Relaxed crystal structures

Co3PdN (Pm-3m), relaxed in PBE:
{"group": "Pm-3m", "cell": {"a": 3.799}, "sites": [["Co", "3c", 0, 0.5, 0.5], ["Pd", "1a", 0, 0, 0], ["N", "1b", 0.5, 0.5, 0.5]]}

Fe3PdN (Pm-3m), relaxed in r2SCAN:
{"group": "Pm-3m", "cell": {"a": 3.846}, "sites": [["Fe", "3c", 0, 0.5, 0.5], ["Pd", "1a", 0, 0, 0], ["N", "1b", 0.5, 0.5, 0.5]]}

Fe3NiN (Pm-3m), relaxed in r2SCAN:
{"group": "Pm-3m", "cell": {"a": 3.766}, "sites": [["Fe", "3c", 0, 0.5, 0.5], ["Ni", "1a", 0, 0, 0], ["N", "1b", 0.5, 0.5, 0.5]]}

Fe3NiN (Pm-3m), relaxed in PBE:
{"group": "Pm-3m", "cell": {"a": 3.771}, "sites": [["Fe", "3c", 0, 0.5, 0.5], ["Ni", "1a", 0, 0, 0], ["N", "1b", 0.5, 0.5, 0.5]]}

Fe3RhN (Pm-3m), relaxed in r2SCAN:
{"group": "Pm-3m", "cell": {"a": 3.837}, "sites": [["Fe", "3c", 0, 0.5, 0.5], ["Rh", "1a", 0, 0, 0], ["N", "1b", 0.5, 0.5, 0.5]]}

Co3RhN (Pm-3m), relaxed in r2SCAN:
{"group": "Pm-3m", "cell": {"a": 3.762}, "sites": [["Co", "3c", 0, 0.5, 0.5], ["Rh", "1a", 0, 0, 0], ["N", "1b", 0.5, 0.5, 0.5]]}

Fe3ZnN (R-3m), relaxed in r2SCAN:
{"group": "R-3m", "cell": {"a": 5.284, "c": 6.897}, "sites": [["Fe", "9d", 0.5, 0, 0.5], ["Zn", "3b", 0, 0, 0.5], ["N", "3a", 0, 0, 0]]}

MnCo3N (Pm-3m), relaxed in r2SCAN:
{"group": "Pm-3m", "cell": {"a": 3.746}, "sites": [["Co", "3c", 0, 0.5, 0.5], ["Mn", "1a", 0, 0, 0], ["N", "1b", 0.5, 0.5, 0.5]]}

MnNi3N (Pm-3m), relaxed in r2SCAN:
{"group": "Pm-3m", "cell": {"a": 3.758}, "sites": [["Ni", "3c", 0, 0.5, 0.5], ["Mn", "1a", 0, 0, 0], ["N", "1b", 0.5, 0.5, 0.5]]}

MnRh3N (Pm-3m), relaxed in r2SCAN:
{"group": "Pm-3m", "cell": {"a": 4.03}, "sites": [["Rh", "3c", 0, 0.5, 0.5], ["Mn", "1a", 0, 0, 0], ["N", "1b", 0.5, 0.5, 0.5]]}
